Relaxed structures: In0.5Al0.3125Ga0.1875As/In0.9375Ga0.0625As0.3125P0.6875 on InP(001)

Each layer is strained to the substrate's lattice, and an alloy is one quasirandom cell.

A superlattice of the two layers (Al9As33Ga6In33P15), relaxed in r2SCAN:
96
Lattice="8.3226 0 0 0 8.3226 0 0 0 35.4241" pbc="T T T"
Al 0.011 4.233 0.713
Al 4.15 4.186 0.754
In 0.004 8.262 0.786
Al 4.157 8.297 0.788
As 2.074 4.168 2.129
As 6.248 4.256 2.068
As 6.133 8.23 2.221
As 2.189 8.318 2.263
Al 2.104 2.117 3.571
In 6.215 2.126 3.62
Ga 2.112 6.204 3.571
Ga 6.204 6.197 3.581
As 0.001 6.234 4.882
As 0.122 2.08 4.998
As 4.153 6.13 4.995
As 4.032 2.191 5.095
In 0.041 4.197 6.524
Al 4.125 4.192 6.514
In 0.044 8.278 6.519
In 4.123 8.288 6.512
As 6.132 4.165 7.914
As 6.242 0.006 8.034
As 2.197 4.27 8.035
As 2.087 8.217 8.156
In 2.12 2.12 9.558
In 6.198 2.125 9.556
Ga 2.121 6.202 9.555
In 6.202 6.207 9.551
As 0.107 6.119 10.96
As 8.322 2.204 11.078
As 4.052 6.234 11.088
As 4.158 2.084 11.209
In 0.047 8.287 12.444
Al 0.04 4.199 12.49
Al 4.126 4.195 12.503
Al 4.119 8.286 12.489
As 6.245 4.277 13.794
As 6.155 8.213 13.844
As 2.082 4.159 13.927
As 2.173 0.008 13.994
Al 2.1 2.096 15.346
In 6.219 2.09 15.276
Ga 2.095 6.231 15.321
Ga 6.227 6.238 15.288
As 8.31 6.256 16.644
As 0.079 2.067 16.73
As 4.174 6.235 16.682
As 4.08 2.086 16.789
In 8.298 4.186 18.249
In 4.192 4.199 18.314
In 0.007 8.296 18.3
In 4.154 8.284 18.324
As 2.062 4.194 19.816
P 6.265 4.187 19.784
P 2.07 8.283 19.806
P 6.252 8.293 19.793
In 6.249 2.086 21.226
In 2.076 2.033 21.279
In 6.287 6.232 21.328
In 2.033 6.283 21.378
As 4.178 2.084 22.817
As 8.307 2.082 22.827
As 4.164 6.232 22.881
P 8.316 6.234 22.892
In 4.187 0.022 24.406
In 4.14 4.132 24.442
In 0.019 4.171 24.406
In 8.297 8.305 24.371
P 6.25 4.166 25.869
P 6.253 8.319 25.866
As 2.07 0.096 25.95
P 2.071 4.064 25.958
In 6.251 2.075 27.323
In 6.245 6.249 27.335
Ga 2.072 2.124 27.37
In 2.077 6.204 27.378
P 0.088 2.081 28.726
P 4.074 2.074 28.714
P 8.308 6.246 28.826
P 4.176 6.254 28.811
In 4.192 4.142 30.213
In 8.293 4.135 30.241
In 0.018 0.03 30.266
In 4.141 0.023 30.269
P 6.244 0.016 31.74
P 6.229 4.143 31.732
P 2.076 0.007 31.775
As 2.094 4.154 31.752
In 6.222 2.086 33.233
In 6.259 6.233 33.215
In 2.1 2.05 33.287
In 2.058 6.27 33.267
P 8.316 6.161 34.746
As 8.307 2.166 34.807
As 4.163 6.255 34.823
As 4.177 2.067 34.887
